Relaxed surfaces of FeAl3Cu12S16 (I-43m)

Miller indices refer to the conventional cell with roughly a = 10.5 Å. A slab's termination, or an adsorbate's site, needn't be the most stable one. Unless it was free, the lattice is the bulk crystal's, which may come from another functional.

A (110) slab (12 Al, 48 Cu, 4 Fe and 64 S atoms), relaxed in r2SCAN with the first 64 atoms held:
128
Lattice="10.4429 0 0 0 14.7685 0 0 0 27.1009" pbc="T T F"
S 6.516 1.839 10.74
S 1.295 5.546 10.74
S 1.295 9.223 10.74
S 6.516 12.93 10.74
Cu 5.176 0 10.766
Cu 10.398 0 10.758
S 1.295 1.839 10.784
Al 0 3.692 10.762
Al 5.221 3.692 10.762
S 6.516 5.546 10.784
Cu 5.176 7.384 10.758
Cu 10.398 7.384 10.766
S 6.516 9.223 10.784
Al 0 11.076 10.762
Al 5.221 11.076 10.762
S 1.295 12.93 10.784
S 3.895 0 12.623
S 9.165 0 12.647
Cu 7.829 1.816 12.574
Cu 2.614 1.88 12.638
S 3.926 3.714 12.616
S 9.148 3.67 12.616
Cu 7.835 5.504 12.638
Cu 2.608 5.568 12.574
S 3.943 7.384 12.647
S 9.117 7.384 12.623
Cu 2.608 9.201 12.574
Cu 7.835 9.264 12.638
S 3.926 11.054 12.616
S 9.148 11.099 12.616
Cu 2.614 12.888 12.638
Cu 7.829 12.952 12.574
Fe 0 0 14.454
Al 5.221 0 14.454
S 1.278 1.808 14.454
S 6.548 1.831 14.454
Cu 0.045 3.696 14.454
Cu 5.266 3.688 14.454
S 1.326 5.553 14.454
S 6.5 5.577 14.454
Al 0 7.384 14.454
Fe 5.221 7.384 14.454
S 1.326 9.216 14.454
S 6.5 9.192 14.454
Cu 0.045 11.072 14.454
Cu 5.266 11.081 14.454
S 6.548 12.937 14.454
S 1.278 12.961 14.454
S 3.895 0 16.286
S 9.165 0 16.262
Cu 7.829 1.816 16.334
Cu 2.614 1.88 16.271
S 3.926 3.714 16.293
S 9.148 3.67 16.293
Cu 7.835 5.504 16.271
Cu 2.608 5.568 16.334
S 3.943 7.384 16.262
S 9.117 7.384 16.286
Cu 2.608 9.201 16.334
Cu 7.835 9.264 16.271
S 3.926 11.054 16.293
S 9.148 11.099 16.293
Cu 2.614 12.888 16.271
Cu 7.829 12.952 16.334
S 1.339 1.811 6.867
S 6.561 5.573 6.867
S 6.561 9.195 6.867
S 1.339 12.958 6.867
S 6.407 1.786 6.959
S 1.186 5.598 6.959
S 1.186 9.17 6.959
S 6.407 12.983 6.959
Cu 0.39 3.669 7.53
Cu 5.611 3.716 7.53
Cu 0.39 11.1 7.53
Cu 5.611 11.053 7.53
Al 0.377 0 7.594
Al 5.598 7.384 7.594
Fe 5.852 0 8.054
Fe 0.631 7.384 8.054
Cu 2.524 1.842 8.838
Cu 7.748 1.914 8.766
Cu 2.527 5.471 8.766
Cu 7.745 5.542 8.838
Cu 7.745 9.227 8.838
Cu 2.527 9.298 8.766
Cu 2.524 12.926 8.838
Cu 7.748 12.855 8.766
S 3.852 0 8.919
S 9.052 0 8.932
S 3.893 3.666 8.919
S 9.114 3.718 8.919
S 3.83 7.384 8.932
S 9.074 7.384 8.919
S 3.893 11.102 8.919
S 9.114 11.051 8.919
S 1.203 1.834 18.116
S 6.477 1.811 18.132
S 1.256 5.573 18.132
S 6.425 5.55 18.116
S 1.256 9.195 18.132
S 6.425 9.218 18.116
S 1.203 12.935 18.116
S 6.477 12.958 18.132
Cu 5.058 0 18.24
Al 5.156 3.661 18.22
Al 10.378 3.723 18.22
Cu 10.28 7.384 18.24
Al 10.378 11.045 18.22
Al 5.156 11.108 18.22
Cu 10.222 0 18.273
Cu 5.001 7.384 18.273
Cu 2.914 1.483 19.463
Cu 8.135 5.902 19.463
Cu 8.135 8.867 19.463
Cu 2.914 13.286 19.463
Cu 8.147 1.956 19.582
Cu 2.925 5.429 19.582
Cu 2.925 9.34 19.582
Cu 8.147 12.813 19.582
S 8.908 0 20.048
S 3.842 3.486 20.027
S 9.063 3.898 20.026
S 3.687 7.384 20.048
S 9.063 10.87 20.026
S 3.842 11.282 20.027
S 4.213 0 20.315
S 9.434 7.384 20.315

A (110) slab (12 Al, 48 Cu, 4 Fe and 64 S atoms), relaxed in r2SCAN with the first 64 atoms held:
128
Lattice="10.4429 0 0 0 14.7685 0 0 0 27.1185" pbc="T T F"
Al 0 0 10.784
Fe 5.221 0 10.784
S 1.326 1.831 10.784
S 6.5 1.808 10.784
Cu 0.045 3.688 10.784
Cu 5.266 3.696 10.784
S 1.278 5.577 10.784
S 6.548 5.553 10.784
Fe 0 7.384 10.784
Al 5.221 7.384 10.784
S 1.278 9.192 10.784
S 6.548 9.216 10.784
Cu 0.045 11.081 10.784
Cu 5.266 11.072 10.784
S 1.326 12.937 10.784
S 6.5 12.961 10.784
S 3.943 0 12.592
S 9.117 0 12.616
Cu 7.835 1.88 12.601
S 3.926 3.67 12.623
S 9.148 3.714 12.623
Cu 2.614 5.504 12.601
S 3.895 7.384 12.616
S 9.165 7.384 12.592
Cu 2.614 9.264 12.601
S 3.926 11.099 12.623
S 9.148 11.054 12.623
Cu 7.835 12.888 12.601
Cu 2.608 1.816 12.664
Cu 7.829 5.568 12.664
Cu 7.829 9.201 12.664
Cu 2.608 12.952 12.664
Cu 5.176 0 14.481
Cu 10.398 0 14.472
S 1.295 1.839 14.499
S 6.516 1.839 14.454
Al 0 3.692 14.476
Al 5.221 3.692 14.476
S 1.295 5.546 14.454
S 6.516 5.546 14.499
Cu 5.176 7.384 14.472
Cu 10.398 7.384 14.481
S 1.295 9.223 14.454
S 6.516 9.223 14.499
Al 0 11.076 14.476
Al 5.221 11.076 14.476
S 1.295 12.93 14.499
S 6.516 12.93 14.454
S 3.895 0 16.337
Cu 7.829 1.816 16.289
S 3.926 3.714 16.33
S 9.148 3.67 16.33
Cu 2.608 5.568 16.289
S 9.117 7.384 16.337
Cu 2.608 9.201 16.289
S 3.926 11.054 16.33
S 9.148 11.099 16.33
Cu 7.829 12.952 16.289
S 9.165 0 16.361
Cu 2.614 1.88 16.352
Cu 7.835 5.504 16.352
S 3.943 7.384 16.361
Cu 7.835 9.264 16.352
Cu 2.614 12.888 16.352
S 1.316 1.846 6.886
S 6.505 1.867 6.906
S 1.284 5.517 6.906
S 6.538 5.538 6.886
S 6.538 9.23 6.886
S 1.284 9.251 6.906
S 1.316 12.923 6.886
S 6.505 12.902 6.906
Cu 0.313 0 7.578
Cu 5.567 0 7.636
Al 0.362 3.673 7.608
Al 5.584 3.711 7.608
Cu 0.345 7.384 7.636
Cu 5.535 7.384 7.578
Al 0.362 11.095 7.608
Al 5.584 11.057 7.608
Cu 2.538 1.804 8.799
Cu 7.737 1.839 8.828
Cu 2.515 5.545 8.828
Cu 7.759 5.58 8.799
Cu 2.515 9.223 8.828
Cu 7.759 9.188 8.799
Cu 7.737 12.93 8.828
Cu 2.538 12.965 8.799
S 3.879 0 9.018
S 9.076 0 8.979
S 3.848 3.687 8.987
S 9.07 3.697 8.987
S 3.855 7.384 8.979
S 9.101 7.384 9.018
S 3.848 11.081 8.987
S 9.07 11.071 8.987
S 6.46 1.875 18.142
S 1.238 5.51 18.142
S 1.238 9.259 18.142
S 6.46 12.894 18.142
Fe 0.013 0 18.236
Al 5.166 0 18.231
S 1.266 1.852 18.158
S 6.488 5.532 18.158
Fe 5.235 7.384 18.236
Al 10.387 7.384 18.231
S 6.488 9.236 18.158
S 1.266 12.917 18.158
Cu 5.094 3.719 18.319
Cu 10.316 3.665 18.319
Cu 5.094 11.049 18.319
Cu 10.316 11.103 18.319
Cu 8.156 1.482 19.485
Cu 2.934 5.902 19.485
Cu 2.934 8.866 19.485
Cu 8.156 13.287 19.485
Cu 2.971 1.966 19.554
Cu 8.192 5.418 19.554
Cu 8.192 9.351 19.554
Cu 2.971 12.802 19.554
S 3.865 0 20.047
S 9.086 7.384 20.047
S 8.965 3.478 20.057
S 3.743 3.906 20.057
S 3.743 10.862 20.057
S 8.965 11.29 20.057
S 9.51 0 20.284
S 4.289 7.384 20.284

A (111) slab (12 Al, 48 Cu, 4 Fe and 64 S atoms, net moment 1.3 μB), relaxed in r2SCAN with the first 64 atoms held:
128
Lattice="14.7685 0 0 7.3842 12.7899 0 0 0 24.014" pbc="T T F"
Al 3.692 2.132 10.114
Cu 7.384 2.092 10.091
Al 11.076 2.132 10.114
Cu 14.768 2.097 10.085
Cu 5.504 5.349 10.091
Cu 9.264 5.349 10.091
Cu 12.952 5.307 10.14
Cu 16.585 5.307 10.14
Al 7.384 8.527 10.114
Fe 14.768 8.527 10.114
Cu 11.072 8.563 10.14
Cu 18.465 8.563 10.14
Cu 9.201 11.741 10.085
Cu 12.888 11.709 10.14
Cu 16.648 11.709 10.14
Cu 20.336 11.741 10.085
S 5.546 3.202 10.844
S 9.223 3.202 10.844
S 7.384 6.386 10.844
S 0 0 10.915
S 3.67 0.004 10.88
S 11.099 0.004 10.88
S 1.839 3.176 10.88
S 12.93 3.176 10.88
S 11.099 6.408 10.868
S 14.768 6.439 10.852
S 18.438 6.408 10.868
S 5.553 9.61 10.88
S 9.216 9.61 10.88
S 12.961 9.57 10.852
S 16.576 9.57 10.852
S 14.768 12.764 10.868
Fe 0 0 13.129
Al 7.384 0 13.129
Cu 5.568 3.215 13.099
Cu 9.201 3.215 13.099
Al 3.692 6.395 13.129
Cu 7.384 6.361 13.099
Al 11.076 6.395 13.129
Cu 14.768 6.356 13.106
Cu 12.888 9.612 13.106
Cu 16.648 9.612 13.106
Cu 3.696 0.037 13.155
Cu 11.072 0.037 13.155
Cu 1.88 3.183 13.155
Cu 12.888 3.183 13.155
Cu 5.568 9.57 13.155
Cu 9.201 9.57 13.155
S 1.808 1.044 13.867
S 12.961 1.044 13.867
S 5.553 1.083 13.894
S 9.216 1.083 13.894
S 14.768 4.238 13.882
S 3.714 4.267 13.894
S 7.384 4.263 13.929
S 11.054 4.267 13.894
S 5.546 7.439 13.894
S 9.223 7.439 13.894
S 12.93 7.465 13.858
S 16.607 7.465 13.858
S 14.768 10.65 13.858
S 7.384 10.703 13.867
S 11.054 10.671 13.882
S 18.483 10.671 13.882
S 14.768 2.152 7.686
S 7.384 2.26 7.709
S 5.649 5.265 7.709
S 9.119 5.265 7.709
S 12.963 5.329 7.691
S 16.574 5.329 7.691
S 11.096 8.562 7.691
S 18.441 8.562 7.691
S 9.248 11.714 7.686
S 12.902 11.689 7.691
S 16.635 11.689 7.691
S 20.289 11.714 7.686
Cu 5.616 1.046 7.847
Cu 9.152 1.046 7.847
Cu 1.87 1.08 7.833
Cu 12.898 1.08 7.833
S 3.742 2.161 7.847
S 11.026 2.161 7.847
Cu 3.714 4.34 7.847
Cu 11.054 4.34 7.847
Cu 5.482 7.403 7.847
Cu 9.286 7.403 7.847
S 7.384 8.469 7.847
Cu 7.384 10.631 7.833
S 14.768 8.527 7.855
Cu 12.92 7.46 8.157
Cu 16.617 7.46 8.157
Cu 14.768 10.661 8.157
Al 14.768 4.252 8.387
Al 11.066 10.664 8.387
Al 18.471 10.664 8.387
Fe 7.384 4.263 8.67
Fe 7.384 4.263 16.145
Cu 5.529 1.046 16.192
Cu 9.24 1.046 16.192
Cu 1.87 1.08 16.172
Cu 12.898 1.08 16.172
Cu 3.67 4.265 16.192
Cu 11.098 4.265 16.192
Al 14.768 4.263 16.171
Cu 5.525 7.479 16.192
Cu 9.243 7.479 16.192
Cu 12.928 7.464 16.161
Cu 16.609 7.464 16.161
Cu 7.384 10.631 16.172
Al 11.076 10.658 16.171
Cu 14.768 10.652 16.161
Al 18.461 10.658 16.171
S 14.768 8.527 16.736
S 3.694 2.133 16.779
S 11.074 2.133 16.779
S 7.384 2.202 16.768
S 5.599 5.294 16.768
S 9.17 5.294 16.768
S 7.384 8.524 16.779
S 14.768 2.132 16.882
S 12.928 5.332 16.91
S 16.609 5.332 16.91
S 11.081 8.53 16.91
S 18.455 8.53 16.91
S 9.23 11.724 16.882
S 12.922 11.718 16.91
S 16.615 11.718 16.91
S 20.307 11.724 16.882

A (100) slab (6 Al, 24 Cu, 2 Fe and 32 S atoms), relaxed in r2SCAN:
64
Lattice="10.4429 0 0 0 10.4429 0 0 0 24.5769" pbc="T T F"
Cu 5.735 2.81 8.071
Cu 7.633 4.708 8.071
Cu 2.81 5.735 8.071
Cu 4.708 7.633 8.071
S 6.789 0.982 8.299
S 9.461 3.654 8.299
S 0.982 6.789 8.299
S 3.654 9.461 8.299
S 3.938 3.938 8.352
S 6.505 6.505 8.352
S 1.233 1.233 8.625
S 9.21 9.21 8.625
Al 5.221 0 9.59
Cu 7.892 2.551 9.589
Al 0 5.221 9.59
Cu 2.551 7.892 9.589
Fe 0 0 9.71
Cu 2.586 2.586 9.67
Cu 7.856 7.856 9.67
Al 5.221 5.221 9.758
S 3.949 1.307 10.975
S 9.189 1.253 10.964
S 1.307 3.949 10.975
S 6.559 3.883 11.013
S 9.136 6.494 10.975
S 3.883 6.559 11.013
S 6.494 9.136 10.975
S 1.253 9.189 10.964
Cu 7.816 0.017 12.26
Cu 5.205 2.595 12.313
Cu 10.426 2.627 12.26
Cu 2.595 5.205 12.313
Cu 7.848 5.238 12.313
Cu 0.017 7.816 12.26
Cu 5.238 7.848 12.313
Cu 2.627 10.426 12.26
S 1.338 1.338 13.561
S 6.528 1.273 13.599
S 9.17 3.915 13.599
S 3.968 3.968 13.609
S 1.273 6.528 13.599
S 6.475 6.475 13.609
S 9.105 9.105 13.561
S 3.915 9.17 13.599
Al 0 0 14.815
Cu 7.808 2.635 14.903
Fe 5.221 5.221 14.862
Cu 2.635 7.808 14.903
Al 5.221 0 14.983
Cu 2.671 2.671 14.984
Al 0 5.221 14.983
Cu 7.772 7.772 14.984
S 6.454 3.989 15.948
S 3.989 6.454 15.948
S 9.16 1.283 16.221
S 1.283 9.16 16.221
S 4.239 1.568 16.274
S 1.568 4.239 16.274
S 8.875 6.204 16.274
S 6.204 8.875 16.274
Cu 2.411 0.514 16.502
Cu 0.514 2.411 16.502
Cu 9.929 8.031 16.502
Cu 8.031 9.929 16.502
